Relaxed crystal structures

Zn(CN)2 (P-43m), relaxed in r2SCAN:
{"group": "P-43m", "cell": {"a": 5.885}, "sites": [["Zn", "1a", 0, 0, 0], ["Zn", "1b", 0.5, 0.5, 0.5], ["C", "4e", 0.1958, 0.1958, 0.1958], ["N", "4e", 0.309, 0.309, 0.309]]}

ZnB2C2 (Pnnm), relaxed in r2SCAN:
{"group": "Pnnm", "cell": {"a": 7.2, "b": 4.667, "c": 2.737}, "sites": [["Zn", "2a", 0, 0, 0], ["C", "4g", 0.2708, 0.3101, 0], ["B", "4g", 0.2335, 0.6416, 0]]}

BeZnB4C4 (Pm), relaxed in r2SCAN:
{"group": "Pm", "cell": {"a": 4.668, "b": 2.732, "c": 6.895, "beta": 90.2}, "sites": [["Zn", "1a", 0.1991, 0, 0], ["Be", "1a", 0.8648, 0, 0.4839], ["B", "1a", 0.5134, 0, 0.3199], ["B", "1b", 1.0163, 0.5, 0.2919], ["C", "1a", 0.1807, 0, 0.296], ["C", "1b", 0.6861, 0.5, 0.33], ["B", "1a", 0.5594, 0, 0.773], ["B", "1b", 0.0573, 0.5, 0.7482], ["C", "1a", 0.891, 0, 0.7432], ["C", "1b", 0.3905, 0.5, 0.7861]]}

ZnBe5N4 (P-3m1), relaxed in r2SCAN:
{"group": "P-3m1", "cell": {"a": 2.893, "c": 20.787}, "sites": [["N", "1a", 0, 0, 0], ["Zn", "2d", "1/3", "2/3", 0.0536], ["N", "2d", "1/3", "2/3", 0.1511], ["Be", "2c", 0, 0, 0.1533], ["Be", "2d", "1/3", "2/3", 0.2311], ["N", "2c", 0, 0, 0.2677], ["Be", "2d", "1/3", "2/3", 0.6961], ["N", "2d", "1/3", "2/3", 0.6162], ["Be", "2c", 0, 0, 0.3838], ["Be", "2d", "1/3", "2/3", 0.5364], ["N", "1b", 0, 0, 0.5]]}

ZnBe5N4 (P63mc), relaxed in r2SCAN:
{"group": "P6_3mc", "cell": {"a": 2.893, "c": 20.611}, "sites": [["N", "2b", "1/3", "2/3", 0], ["Zn", "2a", 0, 0, 0.0605], ["N", "2a", 0, 0, 0.1552], ["Be", "2b", "1/3", "2/3", 0.6633], ["Be", "2a", 0, 0, 0.2368], ["N", "2b", "1/3", "2/3", 0.7688], ["Be", "2b", "1/3", "2/3", 0.3103], ["N", "2b", "1/3", "2/3", 0.3889], ["Be", "2b", "1/3", "2/3", 0.8965], ["Be", "2b", "1/3", "2/3", 0.4708]]}
